Relaxed structures from a DFT study of La on Si's site in a stack of amorphous SiO2 between Ru(0001) electrodes with 1.1 more O per nm²

They can include metastable forms and reference structures, such as a clean host or a free molecule. Learned potentials proposed many of the starting structures, and made any amorphous part.

A periodic cell (LaO74Ru75Si35), relaxed in r2SCAN:
185
Lattice="9.7515 0 0 0.3751 9.7442 0 0.5397 -0.2174 29.5115" pbc="T T T"
Ru 9.439 0.535 0.024
Ru 7.557 2.555 0.004
Ru 5.698 4.488 0.013
Ru 1.235 5.794 0.015
Ru 6.448 7.049 0.029
Ru 9.079 7.732 0.035
Ru 4.572 8.962 0.027
Ru 7.198 9.647 0.048
Ru 1.939 8.416 0.059
Ru 3.804 0.803 2.032
Ru 6.429 1.457 2.028
Ru 1.934 2.753 2.013
Ru 4.556 3.39 2.027
Ru 5.318 5.993 2.049
Ru 1.181 0.164 2.07
Ru 9.067 2.093 2.057
Ru 7.183 4.049 2.052
Ru 9.809 4.689 2.057
Ru 2.688 5.337 2.082
Ru 7.928 6.646 2.064
Ru 0.777 7.273 2.097
Ru 3.449 7.933 2.088
Ru 6.074 8.587 2.082
Ru 8.699 9.241 2.077
Ru 9.44 0.594 4.207
Ru 2.33 1.244 4.197
Ru 4.947 1.882 4.191
Ru 7.565 2.528 4.208
Ru 0.446 3.18 4.21
Ru 3.071 3.823 4.202
Ru 5.693 4.477 4.208
Ru 8.324 5.129 4.205
Ru 1.191 5.77 4.21
Ru 3.829 6.426 4.21
Ru 6.444 7.071 4.226
Ru 9.072 7.726 4.229
Ru 1.939 8.375 4.208
Ru 4.573 9.037 4.205
Ru 7.191 9.683 4.216
Ru 1.194 0.146 6.345
Ru 0.832 7.295 6.349
Ru 3.818 0.798 6.355
Ru 6.439 1.448 6.38
Ru 9.071 2.098 6.354
Ru 1.938 2.747 6.351
Ru 4.569 3.392 6.366
Ru 7.189 4.046 6.352
Ru 9.815 4.694 6.358
Ru 2.693 5.346 6.37
Ru 5.307 5.989 6.356
Ru 7.949 6.624 6.354
Ru 3.439 7.948 6.355
Ru 6.056 8.592 6.357
Ru 8.702 9.247 6.353
Ru 6.831 -0.053 8.42
Ru 9.46 0.611 8.4
Ru 2.32 1.242 8.409
Ru 4.935 1.896 8.409
Ru 7.558 2.508 8.407
Ru 0.473 3.17 8.407
Ru 3.058 3.83 8.408
Ru 5.666 4.451 8.413
Ru 8.301 5.098 8.436
Ru 1.239 5.777 8.415
Ru 3.804 6.433 8.408
Ru 6.48 7.124 8.418
Ru 9.041 7.76 8.403
Ru 1.955 8.391 8.411
Ru 4.529 9.028 8.415
O 7.763 7.805 10.066
O 8.067 5.209 10.372
Si 8.03 6.61 11.211
O 9.496 6.849 11.875
O 6.722 6.613 12.161
O 5.201 8.723 12.663
O 1.722 5.5 13.127
Si 5.576 7.214 13.149
O 4.237 6.283 13.222
Si 0.609 6.727 13.279
O 2.491 0.208 13.411
O 3.985 3.738 13.624
Si 4.06 0.001 13.7
O 1.399 8.051 13.678
Si 3.194 5.159 13.796
O 4.958 1.34 13.904
O 9.132 6.578 14.334
O 6.231 7.318 14.604
O 7.963 4.149 14.675
O 0.541 2.538 14.785
Si 4.421 2.625 14.761
Si 2.393 8.849 14.753
O 4.104 8.898 15.08
O 2.903 5.085 15.392
Si 8.482 5.582 15.4
O 3.105 2.149 15.542
Si 9.123 3.362 15.529
O 1.353 0.221 15.799
Si 1.577 1.821 15.837
O 5.482 3.026 15.939
O 2.303 7.565 15.952
O 9.712 4.794 16.133
Si 6.091 7.145 16.206
O 7.407 6.199 16.431
Si 3.028 6.232 16.497
O 4.663 6.497 16.642
O 8.624 2.466 16.794
O 6.207 8.517 17.041
O 1.313 2.448 17.333
Si 5.767 2.653 17.522
O 6.518 1.217 17.646
O 2.43 5.967 17.974
Si 9.629 2.696 18.086
La 3.536 8.755 18.052
O 4.324 2.616 18.265
O 6.633 3.769 18.313
Si 6.496 9.539 18.319
O 9.227 4.164 18.669
O 1.759 9.39 19.104
O 4.8 0.02 19.151
Si 7.736 4.504 19.232
O 7.345 6.069 19.236
O 7.611 8.778 19.209
O 9.587 1.728 19.373
O 4.112 7.081 19.546
Si 2.993 5.974 19.563
Si 3.702 2.885 19.733
O 3.327 4.432 19.878
Si 1.134 0.927 19.981
O 2.405 1.965 20.008
Si 7.771 7.409 20.033
O 9.344 7.307 20.293
O 1.903 6.346 20.733
O 7.797 3.952 20.772
O 4.846 2.675 20.906
Si 10.286 6.733 21.448
O 0.823 0.464 21.501
O 6.984 7.355 21.468
Si 8.598 4.16 22.148
O 9.614 5.412 22.137
Si 4.692 2.312 22.449
O 3.602 1.122 22.524
O 10.307 7.876 22.624
O 9.417 2.85 22.685
Si 1.299 9.31 22.812
Si 6.794 7.952 22.935
O 7.825 9.226 23.089
O 5.996 1.7 23.204
O 5.309 8.569 23.151
O 7.444 4.395 23.265
O 2.746 8.754 23.292
O 4.2 3.588 23.352
Si 4.096 9.566 23.459
O 0.54 0.661 23.993
Si 6.968 0.711 24.022
Si 9.534 2.092 24.111
O 7.005 6.827 24.108
Si 7.125 5.272 24.559
O 8.071 1.676 24.673
Si 4.268 4.171 24.846
O 3.832 0.466 24.973
O 3.289 5.426 25.099
O 10.127 3.131 25.243
O 5.756 4.682 25.222
O 6.317 -0.121 25.259
O 8.267 5.047 25.698
O 3.721 3.007 25.896
Si 3.855 1.452 26.225
Si 9.635 4.353 26.213
O 0.974 5.565 26.271
O 2.724 7.679 26.337
Si 2.511 6.048 26.365
Si 5.982 -0.169 26.806
O 5.282 1.321 27.102
O 2.755 0.662 27.194
O 5.067 8.591 27.252
Si 3.355 8.713 27.438
O 7.683 9.209 27.597
O 9.437 3.767 27.749
O 3.089 5.479 27.809
Ru 2.809 1.016 29.479
Ru 5.449 1.685 29.455
Ru 0.918 2.99 29.481
Ru 3.609 3.651 29.497
Ru 8.86 4.884 29.482
Ru 4.307 6.168 29.507

A periodic cell (LaO74Ru75Si35, net moment 2.1 μB), relaxed in HSE06:
185
Lattice="9.7515 0 0 0.3751 9.7442 0 0.5397 -0.2174 29.5115" pbc="T T T"
Ru 2.276 1.225 0.001
Ru 7.572 2.582 0.036
Ru 0.374 3.233 0.011
Ru 3.067 3.896 0.025
Ru 5.694 4.492 0.043
Ru 8.329 5.08 0.014
Ru 3.738 6.389 0.04
Ru 9.451 0.538 0.05
Ru 1.255 5.788 0.059
Ru 6.471 7.08 0.058
Ru 9.064 7.75 0.062
Ru 1.958 8.416 0.115
Ru 4.57 8.966 0.062
Ru 7.197 9.65 0.087
Ru 3.812 0.805 2.039
Ru 6.432 1.471 2.029
Ru 1.934 2.76 2.018
Ru 4.564 3.398 2.031
Ru 1.18 0.175 2.092
Ru 9.072 2.096 2.067
Ru 7.176 4.061 2.062
Ru 9.806 4.701 2.065
Ru 2.688 5.345 2.092
Ru 5.322 6 2.053
Ru 7.936 6.648 2.075
Ru 0.776 7.279 2.111
Ru 3.457 7.942 2.109
Ru 6.077 8.597 2.09
Ru 8.703 9.251 2.08
Ru 9.441 0.609 4.188
Ru 2.339 1.257 4.178
Ru 4.952 1.894 4.167
Ru 7.571 2.534 4.194
Ru 0.449 3.187 4.193
Ru 3.073 3.832 4.181
Ru 5.69 4.491 4.191
Ru 8.325 5.139 4.199
Ru 1.191 5.785 4.198
Ru 3.839 6.427 4.193
Ru 6.445 7.082 4.204
Ru 9.086 7.729 4.209
Ru 1.936 8.379 4.194
Ru 4.582 9.05 4.184
Ru 7.192 9.699 4.199
Ru 1.194 0.156 6.302
Ru 3.829 0.799 6.303
Ru 6.435 1.464 6.344
Ru 9.075 2.109 6.307
Ru 1.936 2.761 6.298
Ru 4.572 3.402 6.318
Ru 7.19 4.052 6.308
Ru 9.811 4.697 6.323
Ru 2.695 5.351 6.328
Ru 5.313 6 6.318
Ru 7.956 6.633 6.302
Ru 0.833 7.307 6.31
Ru 3.448 7.964 6.311
Ru 6.051 8.606 6.301
Ru 8.713 9.259 6.305
Ru 6.847 -0.059 8.34
Ru 9.473 0.602 8.331
Ru 2.32 1.246 8.328
Ru 4.945 1.913 8.339
Ru 7.563 2.522 8.349
Ru 0.494 3.192 8.343
Ru 3.054 3.854 8.329
Ru 1.25 5.768 8.345
Ru 3.781 6.429 8.332
Ru 6.522 7.142 8.339
Ru 9.017 7.77 8.325
Ru 1.981 8.408 8.343
Ru 4.529 9.037 8.348
Ru 5.656 4.458 8.355
Ru 8.301 5.113 8.391
O 7.776 7.828 9.988
O 8.105 5.247 10.312
Si 8.05 6.645 11.148
O 9.507 6.891 11.834
O 6.74 6.663 12.095
O 5.189 8.741 12.628
O 1.743 5.505 13.054
O 4.259 6.28 13.139
Si 5.583 7.231 13.09
Si 0.616 6.716 13.235
O 2.469 0.197 13.398
O 4.004 3.752 13.615
Si 4.04 0.001 13.675
Si 3.212 5.176 13.739
O 1.403 8.019 13.7
O 4.927 1.343 13.898
O 9.137 6.512 14.272
O 6.223 7.314 14.552
O 7.933 4.123 14.682
O 0.495 2.516 14.782
Si 4.403 2.63 14.756
Si 2.391 8.845 14.753
O 4.098 8.881 15.041
O 2.905 5.141 15.33
Si 8.472 5.563 15.367
O 3.065 2.182 15.51
Si 9.09 3.341 15.539
O 1.35 0.221 15.786
Si 1.552 1.819 15.822
O 5.448 3.007 15.958
O 2.315 7.591 15.99
O 9.682 4.775 16.125
Si 6.092 7.159 16.154
O 7.41 6.222 16.383
Si 3.046 6.241 16.475
O 4.677 6.503 16.616
O 8.608 2.45 16.808
O 6.209 8.526 16.992
O 1.295 2.441 17.32
Si 5.757 2.641 17.537
O 6.512 1.209 17.647
O 2.468 5.935 17.953
Si 9.622 2.683 18.088
La 3.521 8.705 18.093
O 4.332 2.601 18.306
O 6.631 3.753 18.329
Si 6.49 9.521 18.287
O 9.217 4.146 18.676
O 4.795 -0.012 19.119
O 1.762 9.386 19.125
O 7.59 8.745 19.181
Si 7.733 4.482 19.252
O 7.341 6.046 19.27
O 9.596 1.721 19.379
Si 2.981 5.94 19.56
O 4.091 7.05 19.575
Si 3.703 2.866 19.769
O 3.32 4.41 19.898
Si 1.134 0.921 19.997
O 2.406 1.952 20.032
Si 7.745 7.403 20.046
O 9.312 7.322 20.328
O 1.86 6.314 20.696
O 7.809 3.933 20.793
O 4.827 2.659 20.959
O 0.83 0.462 21.519
Si 10.275 6.729 21.451
O 6.947 7.388 21.476
O 9.606 5.415 22.149
Si 8.601 4.157 22.17
Si 4.684 2.307 22.504
O 3.587 1.13 22.604
O 10.334 7.87 22.624
O 9.422 2.86 22.726
Si 1.302 9.31 22.831
Si 6.773 7.95 22.958
O 7.809 9.211 23.14
O 5.297 8.574 23.204
O 5.983 1.68 23.252
O 7.448 4.395 23.285
O 2.739 8.763 23.345
O 4.211 3.588 23.405
Si 4.089 9.568 23.527
O 0.524 0.658 24.007
Si 6.956 0.695 24.072
Si 9.525 2.088 24.144
O 6.993 6.815 24.115
Si 7.134 5.27 24.58
O 8.064 1.666 24.699
Si 4.288 4.161 24.901
O 3.83 0.449 25.047
O 3.311 5.41 25.171
O 6.316 -0.117 25.326
O 10.109 3.116 25.29
O 5.776 4.676 25.258
O 8.282 5.058 25.714
O 3.758 2.99 25.949
Si 3.872 1.439 26.294
Si 9.634 4.348 26.252
O 0.988 5.544 26.313
Si 2.52 6.036 26.424
O 2.735 7.665 26.395
Si 5.988 -0.184 26.873
O 5.294 1.308 27.179
O 2.769 0.661 27.27
O 5.066 8.59 27.332
Si 3.35 8.702 27.5
O 7.681 9.156 27.652
O 9.425 3.778 27.793
O 3.09 5.469 27.872
Ru 5.45 1.679 29.486

A periodic cell (LaO74Ru75Si35, net moment 2 μB), relaxed in HSE06:
185
Lattice="9.7515 0 0 0.3751 9.7442 0 0.5397 -0.2174 29.5115" pbc="T T T"
Ru 9.448 0.539 0.048
Ru 7.568 2.582 0.033
Ru 0.37 3.232 0.008
Ru 3.066 3.895 0.024
Ru 5.691 4.492 0.04
Ru 8.326 5.08 0.012
Ru 3.735 6.388 0.035
Ru 1.252 5.787 0.055
Ru 6.467 7.079 0.056
Ru 9.06 7.751 0.059
Ru 1.954 8.416 0.111
Ru 4.567 8.966 0.059
Ru 7.193 9.65 0.085
Ru 3.809 0.804 2.036
Ru 6.429 1.471 2.027
Ru 1.931 2.76 2.015
Ru 4.56 3.399 2.029
Ru 1.177 0.175 2.089
Ru 9.069 2.096 2.064
Ru 7.173 4.061 2.059
Ru 9.803 4.701 2.062
Ru 2.685 5.345 2.088
Ru 5.319 5.999 2.05
Ru 7.933 6.648 2.071
Ru 0.773 7.279 2.107
Ru 3.454 7.941 2.104
Ru 6.073 8.597 2.087
Ru 8.699 9.251 2.078
Ru 9.437 0.609 4.186
Ru 2.336 1.257 4.175
Ru 4.949 1.894 4.164
Ru 7.569 2.534 4.191
Ru 0.447 3.187 4.19
Ru 3.071 3.831 4.178
Ru 5.686 4.492 4.188
Ru 8.322 5.139 4.196
Ru 1.188 5.785 4.194
Ru 3.837 6.428 4.189
Ru 6.442 7.081 4.201
Ru 9.083 7.728 4.206
Ru 1.934 8.378 4.19
Ru 4.579 9.05 4.181
Ru 7.189 9.699 4.197
Ru 1.192 0.154 6.3
Ru 3.827 0.798 6.3
Ru 6.432 1.464 6.342
Ru 9.073 2.11 6.303
Ru 1.933 2.762 6.293
Ru 4.57 3.403 6.315
Ru 7.188 4.051 6.305
Ru 9.808 4.697 6.322
Ru 2.693 5.35 6.326
Ru 5.311 6 6.318
Ru 7.953 6.632 6.301
Ru 0.832 7.308 6.306
Ru 3.444 7.964 6.307
Ru 6.049 8.606 6.298
Ru 8.709 9.259 6.302
Ru 6.844 -0.058 8.338
Ru 9.469 0.601 8.327
Ru 2.315 1.243 8.324
Ru 4.941 1.911 8.336
Ru 7.563 2.521 8.347
Ru 0.492 3.193 8.34
Ru 3.056 3.86 8.327
Ru 1.245 5.763 8.342
Ru 3.782 6.424 8.33
Ru 6.521 7.141 8.336
Ru 9.017 7.773 8.321
Ru 1.977 8.411 8.341
Ru 4.528 9.042 8.346
Ru 5.65 4.461 8.352
Ru 8.301 5.114 8.39
O 7.78 7.83 9.985
O 8.125 5.253 10.313
Si 8.062 6.651 11.148
O 9.518 6.906 11.834
O 6.752 6.665 12.095
O 5.206 8.743 12.637
O 1.752 5.506 13.047
O 4.267 6.284 13.132
Si 5.596 7.23 13.092
Si 0.624 6.716 13.236
O 2.478 0.188 13.408
O 4.013 3.756 13.61
Si 4.05 -0.001 13.683
Si 3.221 5.18 13.733
O 1.41 8.012 13.721
O 4.93 1.345 13.905
O 9.141 6.5 14.265
O 6.232 7.298 14.556
O 7.931 4.118 14.691
O 0.487 2.498 14.787
Si 4.404 2.637 14.756
Si 2.406 8.84 14.764
O 4.113 8.877 15.049
O 2.912 5.147 15.324
Si 8.48 5.557 15.368
O 3.06 2.2 15.504
Si 9.089 3.334 15.543
O 1.372 0.218 15.802
Si 1.554 1.818 15.829
O 5.447 3.014 15.958
O 2.334 7.589 16.005
O 9.692 4.767 16.12
Si 6.103 7.153 16.16
O 7.428 6.223 16.389
Si 3.062 6.233 16.48
O 4.693 6.487 16.623
O 8.608 2.451 16.819
O 6.216 8.523 16.992
O 1.296 2.442 17.326
Si 5.757 2.645 17.536
O 6.507 1.21 17.641
O 2.48 5.915 17.954
Si 9.624 2.692 18.095
La 3.505 8.709 18.099
O 4.331 2.611 18.306
O 6.633 3.754 18.328
Si 6.484 9.523 18.284
O 9.217 4.158 18.674
O 4.786 -0.006 19.108
O 1.751 9.396 19.132
O 7.579 8.751 19.187
Si 7.732 4.487 19.251
O 7.333 6.049 19.27
O 9.597 1.739 19.391
Si 2.982 5.936 19.563
O 4.08 7.058 19.583
Si 3.71 2.869 19.772
O 3.339 4.414 19.916
Si 1.134 0.932 20.004
O 2.41 1.958 20.034
Si 7.738 7.407 20.047
O 9.305 7.327 20.326
O 1.847 6.303 20.685
O 7.809 3.935 20.79
O 4.836 2.65 20.958
Si 10.269 6.73 21.446
O 0.833 0.473 21.526
O 6.942 7.387 21.477
Si 8.598 4.159 22.169
O 9.597 5.421 22.15
Si 4.684 2.303 22.502
O 3.588 1.125 22.599
O 10.334 7.873 22.617
O 9.421 2.863 22.727
Si 1.301 9.312 22.831
Si 6.771 7.949 22.959
O 7.807 9.211 23.139
O 5.294 8.569 23.208
O 5.98 1.68 23.257
O 7.441 4.394 23.281
O 2.737 8.762 23.346
O 4.205 3.585 23.4
Si 4.087 9.566 23.526
O 0.522 0.657 24.01
Si 6.956 0.694 24.072
Si 9.524 2.088 24.143
O 6.995 6.815 24.116
Si 7.13 5.268 24.578
O 8.063 1.666 24.699
Si 4.282 4.16 24.895
O 3.828 0.449 25.044
O 3.302 5.408 25.164
O 6.315 -0.119 25.325
O 10.109 3.115 25.289
O 5.769 4.677 25.253
O 8.277 5.052 25.712
O 3.754 2.989 25.944
Si 9.63 4.348 26.249
Si 3.869 1.439 26.291
O 0.982 5.547 26.31
Si 2.515 6.037 26.418
O 2.733 7.666 26.388
Si 5.985 -0.185 26.872
O 5.291 1.308 27.174
O 2.766 0.659 27.266
O 5.062 8.59 27.329
Si 3.346 8.7 27.497
O 7.678 9.156 27.651
O 9.422 3.778 27.791
O 3.087 5.473 27.866
Ru 2.812 1.007 29.508
Ru 5.447 1.679 29.483

A periodic cell (O74Ru75Si36, net moment 1.6 μB), relaxed in HSE06:
185
Lattice="9.7515 0 0 0.3751 9.7442 0 0.5397 -0.2174 29.5115" pbc="T T T"
Ru 2.282 1.161 0.011
Ru 7.575 2.501 0.048
Ru 0.393 3.159 0.018
Ru 3.085 3.809 0.039
Ru 5.707 4.424 0.048
Ru 8.34 5.011 0.018
Ru 3.749 6.312 0.032
Ru 9.464 0.47 0.055
Ru 1.263 5.72 0.057
Ru 6.481 7.001 0.06
Ru 9.075 7.675 0.061
Ru 1.967 8.339 0.119
Ru 4.585 8.895 0.056
Ru 7.209 9.582 0.078
Ru 3.823 0.729 2.043
Ru 6.444 1.395 2.034
Ru 1.944 2.691 2.029
Ru 4.574 3.329 2.039
Ru 1.19 0.104 2.097
Ru 9.082 2.023 2.072
Ru 7.188 3.987 2.064
Ru 9.819 4.628 2.066
Ru 2.701 5.273 2.092
Ru 5.329 5.927 2.057
Ru 7.947 6.576 2.072
Ru 0.785 7.206 2.114
Ru 3.474 7.868 2.107
Ru 6.086 8.525 2.086
Ru 8.715 9.176 2.079
Ru 9.451 0.536 4.191
Ru 2.351 1.185 4.181
Ru 4.965 1.82 4.173
Ru 7.582 2.463 4.196
Ru 0.46 3.116 4.197
Ru 3.084 3.762 4.189
Ru 5.703 4.419 4.194
Ru 8.337 5.065 4.199
Ru 1.204 5.71 4.197
Ru 3.848 6.356 4.193
Ru 6.457 7.01 4.203
Ru 9.096 7.656 4.21
Ru 1.951 8.305 4.19
Ru 4.593 8.976 4.186
Ru 7.204 9.627 4.197
Ru 1.21 0.082 6.292
Ru 3.84 0.729 6.298
Ru 6.449 1.394 6.342
Ru 9.086 2.039 6.303
Ru 1.946 2.687 6.298
Ru 4.586 3.331 6.317
Ru 7.206 3.978 6.308
Ru 9.821 4.627 6.325
Ru 2.709 5.284 6.327
Ru 5.326 5.93 6.32
Ru 7.968 6.56 6.298
Ru 0.85 7.236 6.306
Ru 3.458 7.891 6.303
Ru 6.063 8.536 6.295
Ru 8.724 9.189 6.296
Ru 9.488 0.527 8.327
Ru 2.34 1.177 8.329
Ru 4.957 1.84 8.339
Ru 0.505 3.123 8.343
Ru 3.065 3.782 8.333
Ru 1.263 5.697 8.341
Ru 3.806 6.348 8.337
Ru 6.53 7.07 8.33
Ru 9.038 7.703 8.312
Ru 1.983 8.336 8.343
Ru 4.542 8.965 8.345
Ru 7.234 9.617 8.333
Ru 7.58 2.451 8.351
Ru 5.667 4.393 8.353
Ru 8.315 5.039 8.386
O 7.809 7.788 9.992
O 8.113 5.171 10.346
Si 8.094 6.592 11.092
O 9.544 6.832 11.819
O 6.871 6.692 12.154
O 5.508 8.928 12.594
O 2.689 0.553 12.823
O 4.33 6.517 12.975
Si 5.719 7.358 13.042
O 1.855 5.634 13.108
Si 0.716 6.812 13.134
O 1.51 8.206 13.328
Si 4.196 0.213 13.423
Si 3.32 5.583 13.839
O 4.942 1.579 13.88
O 4.05 4.135 13.995
Si 2.376 9.354 14.009
O 9.441 6.732 14.385
O 6.215 7.33 14.567
O 3.881 9.019 14.611
O 0.38 2.708 14.705
O 7.956 4.437 14.737
Si 4.363 2.781 14.836
O 1.177 0.352 15.184
O 2.986 6.145 15.328
O 2.956 2.265 15.396
Si 8.698 5.783 15.423
Si 1.435 1.886 15.64
Si 9.018 3.5 15.551
O 5.363 2.986 16.099
O 9.756 4.831 16.215
Si 6.298 7.25 16.159
O 7.736 6.565 16.437
O 8.483 2.509 16.739
O 5.1 6.373 16.813
Si 3.473 6.532 16.804
O 6.304 8.73 16.777
O 1.174 2.276 17.2
O 3.125 8.068 17.189
Si 5.625 2.705 17.683
O 6.31 1.261 17.965
Si 9.537 2.56 18.015
O 2.725 5.661 17.964
Si 6.218 9.488 18.193
O 4.196 2.788 18.435
O 6.578 3.801 18.366
O 9.188 3.985 18.724
Si 3.415 8.632 18.68
O 4.702 9.577 18.723
O 2.162 9.506 19.12
O 9.6 1.489 19.23
Si 7.724 4.415 19.305
O 7.396 5.992 19.339
O 7.054 8.662 19.289
Si 2.827 5.967 19.575
O 3.709 7.341 19.642
Si 3.642 3.047 19.921
Si 1.207 0.984 19.985
O 2.258 2.221 20.111
Si 7.544 7.389 20.131
O 3.432 4.625 20.204
O 9.109 7.603 20.38
O 1.54 6.318 20.47
O 7.734 3.821 20.815
O 4.78 2.646 21.012
O 0.856 0.366 21.417
Si 10.074 6.809 21.393
O 6.784 7.244 21.56
O 9.404 5.482 22.034
Si 8.511 4.144 22.188
O 3.589 1.03 22.545
Si 4.658 2.241 22.56
O 10.308 7.862 22.601
O 9.422 2.904 22.712
Si 1.296 9.295 22.801
Si 6.694 7.863 23.047
O 7.749 9.118 23.128
O 5.983 1.609 23.223
O 7.372 4.361 23.302
O 5.224 8.488 23.261
O 2.704 8.721 23.33
O 4.16 3.491 23.465
Si 4.049 9.527 23.566
O 0.53 0.682 23.91
Si 6.941 0.624 24.074
Si 9.515 2.095 24.125
O 6.938 6.745 24.195
O 8.066 1.608 24.64
Si 7.085 5.192 24.646
O 3.791 0.485 25.02
Si 4.231 4.103 24.961
O 3.293 5.387 25.148
O 6.283 -0.163 25.312
O 10.106 3.093 25.262
O 5.738 4.573 25.3
O 8.263 4.977 25.719
O 3.675 2.958 26.001
O 0.966 5.54 26.238
Si 3.834 1.403 26.336
Si 9.645 4.319 26.265
Si 2.499 6.027 26.413
O 2.73 7.651 26.354
Si 6.35 9.526 26.885
O 5.281 1.279 27.145
O 2.741 0.595 27.264
O 5.057 8.549 27.295
Si 3.339 8.638 27.522
O 7.696 9.159 27.615
O 9.47 3.734 27.774
O 3.062 5.446 27.835
Ru 5.465 1.617 29.5
